Relaxed structures: P42/mnm IrO2(100) on Fm-3m ThP(100)

6 cells of IrO2(100) on 5 of ThP(100), with [001] along [01-3]; the film is strained by +3.5% and −2.3% in the plane and −1.1% along its normal. The learned potential PET-MAD placed the film on the substrate, for up to three pairs of terminations. DFT then relaxed up to 6 Å on each side of the interface, with the rest of the substrate held and the rest of the film rigid, and the same atoms of each slab alone.

The interface (36 Ir, 72 O, 20 P and 20 Th atoms), relaxed in r2SCAN+rVV10:
148
Lattice="4.1397 8.2794 0 -8.2794 4.1397 0 0 0 38.4" pbc="T T F"
P -8.27 4.136 7.348
P -4.13 4.136 7.348
P 0.01 4.136 7.348
P -4.13 8.276 7.348
P 0.01 8.276 7.348
Th -2.062 2.066 7.553
Th -6.202 6.206 7.553
Th -2.062 6.206 7.553
Th 2.078 6.206 7.553
Th -2.062 10.346 7.553
P -2.067 2.07 10.33
Th -8.277 4.141 10.341
Th -4.137 4.141 10.341
Th 0.003 4.141 10.341
P -6.207 6.209 10.33
P -2.067 6.209 10.33
P 2.072 6.209 10.33
Th -4.137 8.28 10.341
Th 0.003 8.28 10.341
P -2.067 10.349 10.33
Th -2.095 6.26 13.247
P 0.005 8.247 13.211
P 4.091 8.27 13.221
Th -2.119 10.362 13.213
Th -2.12 2.048 13.281
P -4.181 4.182 13.275
P -0.028 4.167 13.312
P -4.216 8.308 13.342
Th -6.285 6.215 13.438
Th 2.044 6.251 13.596
P -1.739 10.153 15.836
P -2.03 6.326 15.947
P -2.161 1.911 15.954
P -6.363 6.285 16.216
Th -4.194 4.093 16.425
P 2.134 6.014 16.406
Th -0.323 4.075 16.521
Th -3.968 8.341 16.657
Th 0.024 8.166 17.172
O -2.46 4.064 17.921
O 2.065 8.165 18.097
Ir -2.266 1.994 18.213
O -5.423 4.27 18.325
O -4.01 6.972 18.316
O -2.746 9.844 18.294
Th -3.739 12.101 18.256
O 0.12 5.118 18.365
Ir 1.828 6.096 18.894
Ir -0.885 10.665 19.01
Ir 0.328 3.141 19.096
Ir -2.407 7.942 19.081
Ir -3.765 5.179 19.183
O -0.638 8.78 19.629
O 2.027 4.214 19.676
O 0.624 1.332 19.766
O -2.159 6.178 19.824
O 3.389 6.936 19.842
O -3.712 3.446 20.069
O -2.279 1.247 20.322
O -2.37 11.478 20.321
O -0.877 3.832 20.472
O -5.037 5.966 20.453
O 0.653 6.597 20.483
O -3.57 8.699 20.574
Ir -5.167 7.774 21.249
Ir 0.454 8.403 21.25
Ir -2.377 2.887 21.349
Ir -6.51 4.978 21.303
Ir -0.946 5.65 21.265
Ir -3.76 10.481 21.323
O -8.006 4.006 22.149
O -6.662 6.791 22.106
O -1.07 7.435 22.115
O -2.463 4.713 22.163
O -5.265 9.522 22.154
O 0.268 10.173 22.153
O -3.879 7.117 22.644
O -1.086 2.274 22.663
O -5.239 4.351 22.663
O 0.289 5.04 22.655
O 1.677 7.818 22.667
O -2.468 9.875 22.662
Ir -0.967 0.495 23.508
Ir -5.112 2.561 23.503
Ir 0.405 3.258 23.504
Ir -3.738 5.336 23.5
Ir 1.78 6.021 23.504
Ir -2.348 8.081 23.484
O 0.533 1.469 24.341
O -3.607 3.539 24.341
O 1.913 4.229 24.341
O -2.227 6.299 24.341
O 3.293 6.989 24.341
O -0.847 9.059 24.341
O -2.227 1.127 24.878
O -6.367 3.196 24.878
O -0.848 3.886 24.878
O -4.987 5.956 24.878
O 0.532 6.646 24.878
O -3.607 8.716 24.878
Ir -2.358 2.92 25.715
Ir -6.498 4.99 25.715
Ir -0.978 5.68 25.715
Ir -5.118 7.75 25.715
Ir 0.402 8.44 25.715
Ir -3.738 10.51 25.715
O -3.847 1.938 26.598
O -7.987 4.008 26.598
O -2.467 4.698 26.598
O -6.607 6.768 26.598
O -1.087 7.458 26.598
O -5.227 9.528 26.598
O -1.081 2.281 27.054
O -5.221 4.351 27.054
O 0.299 5.041 27.054
O -3.841 7.111 27.054
O 1.679 7.801 27.054
O -2.461 9.871 27.054
Ir -0.98 0.507 27.941
Ir -5.119 2.576 27.941
Ir 0.4 3.266 27.941
Ir -3.739 5.336 27.941
Ir 1.78 6.026 27.941
Ir -2.359 8.096 27.941
O 0.458 1.512 28.876
O -3.682 3.582 28.876
O 1.838 4.272 28.876
O -2.302 6.342 28.876
O 3.218 7.032 28.876
O -0.922 9.102 28.876
O -2.245 1.141 29.275
O -6.385 3.211 29.275
O -0.865 3.901 29.275
O -5.005 5.971 29.275
O 0.515 6.661 29.275
O -3.625 8.731 29.275
Ir -2.381 2.938 30.136
Ir -6.521 5.008 30.136
Ir -1.001 5.698 30.136
Ir -5.141 7.768 30.136
Ir 0.379 8.458 30.136
Ir -3.761 10.528 30.136
O -3.528 1.789 31.178
O -7.668 3.859 31.178
O -2.148 4.549 31.178
O -6.288 6.619 31.178
O -0.768 7.309 31.178
O -4.908 9.379 31.178

The strained slab of P42/mnm IrO2(100) alone (36 Ir and 72 O atoms), relaxed in r2SCAN+rVV10:
108
Lattice="4.1397 8.2794 0 -8.2794 4.1397 0 0 0 26.88" pbc="T T F"
O -2.019 2.574 6.974
O -6.159 4.644 6.974
O -0.639 5.334 6.974
O -4.779 7.404 6.974
O 0.741 8.094 6.974
O -3.399 10.164 6.974
Ir -0.708 3.643 7.922
Ir -4.847 5.713 7.922
Ir 0.672 6.403 7.922
Ir -3.467 8.473 7.922
Ir 2.052 9.163 7.922
Ir -2.087 11.233 7.922
O -0.552 1.84 8.75
O -4.692 3.91 8.75
O 0.828 4.6 8.75
O -3.312 6.67 8.75
O 2.208 7.36 8.75
O -1.932 9.43 8.75
O -1.988 4.283 9.214
O -6.128 6.353 9.214
O -0.608 7.043 9.214
O -4.748 9.113 9.214
O 0.772 9.803 9.214
O -3.368 11.873 9.214
Ir -3.451 3.29 10.115
Ir -7.591 5.36 10.115
Ir -2.071 6.05 10.115
Ir -6.211 8.12 10.115
Ir -0.691 8.81 10.115
Ir -4.831 10.879 10.115
O 0.591 2.994 10.997
O -3.549 5.063 10.997
O 1.971 5.753 10.997
O -2.169 7.823 10.997
O 3.351 8.513 10.997
O -0.789 10.583 10.997
O -2.162 2.646 11.46
O -6.302 4.715 11.46
O -0.782 5.405 11.46
O -4.922 7.475 11.46
O 0.598 8.165 11.46
O -3.542 10.235 11.46
Ir -0.68 3.629 12.336
Ir -4.82 5.699 12.336
Ir 0.699 6.389 12.336
Ir -3.44 8.459 12.336
Ir 2.079 9.149 12.336
Ir -2.06 11.219 12.336
O -0.553 1.84 13.174
O -4.693 3.91 13.174
O 0.827 4.6 13.174
O -3.313 6.67 13.174
O 2.207 7.36 13.174
O -1.933 9.43 13.174
O -1.933 4.257 13.711
O -6.073 6.327 13.711
O -0.553 7.017 13.711
O -4.693 9.087 13.711
O 0.827 9.777 13.711
O -3.313 11.847 13.711
Ir -3.444 3.291 14.548
Ir -7.583 5.361 14.548
Ir -2.064 6.051 14.548
Ir -6.204 8.121 14.548
Ir -0.684 8.811 14.548
Ir -4.824 10.881 14.548
O 0.587 2.999 15.431
O -3.553 5.069 15.431
O 1.967 5.759 15.431
O -2.173 7.829 15.431
O 3.347 8.519 15.431
O -0.793 10.588 15.431
O -2.167 2.652 15.887
O -6.306 4.722 15.887
O -0.787 5.412 15.887
O -4.926 7.482 15.887
O 0.593 8.172 15.887
O -3.546 10.242 15.887
Ir -0.685 3.637 16.774
Ir -4.825 5.707 16.774
Ir 0.695 6.397 16.774
Ir -3.445 8.467 16.774
Ir 2.074 9.157 16.774
Ir -2.065 11.227 16.774
O -0.628 1.883 17.709
O -4.767 3.953 17.709
O 0.752 4.643 17.709
O -3.387 6.713 17.709
O 2.132 7.403 17.709
O -2.007 9.473 17.709
O -1.951 4.272 18.108
O -6.091 6.342 18.108
O -0.571 7.032 18.108
O -4.711 9.102 18.108
O 0.809 9.792 18.108
O -3.331 11.861 18.108
Ir -3.467 3.309 18.969
Ir -7.607 5.379 18.969
Ir -2.087 6.069 18.969
Ir -6.227 8.139 18.969
Ir -0.707 8.829 18.969
Ir -4.847 10.899 18.969
O 0.906 2.85 20.011
O -3.234 4.92 20.011
O 2.286 5.61 20.011
O -1.854 7.68 20.011
O 3.666 8.37 20.011
O -0.474 10.44 20.011
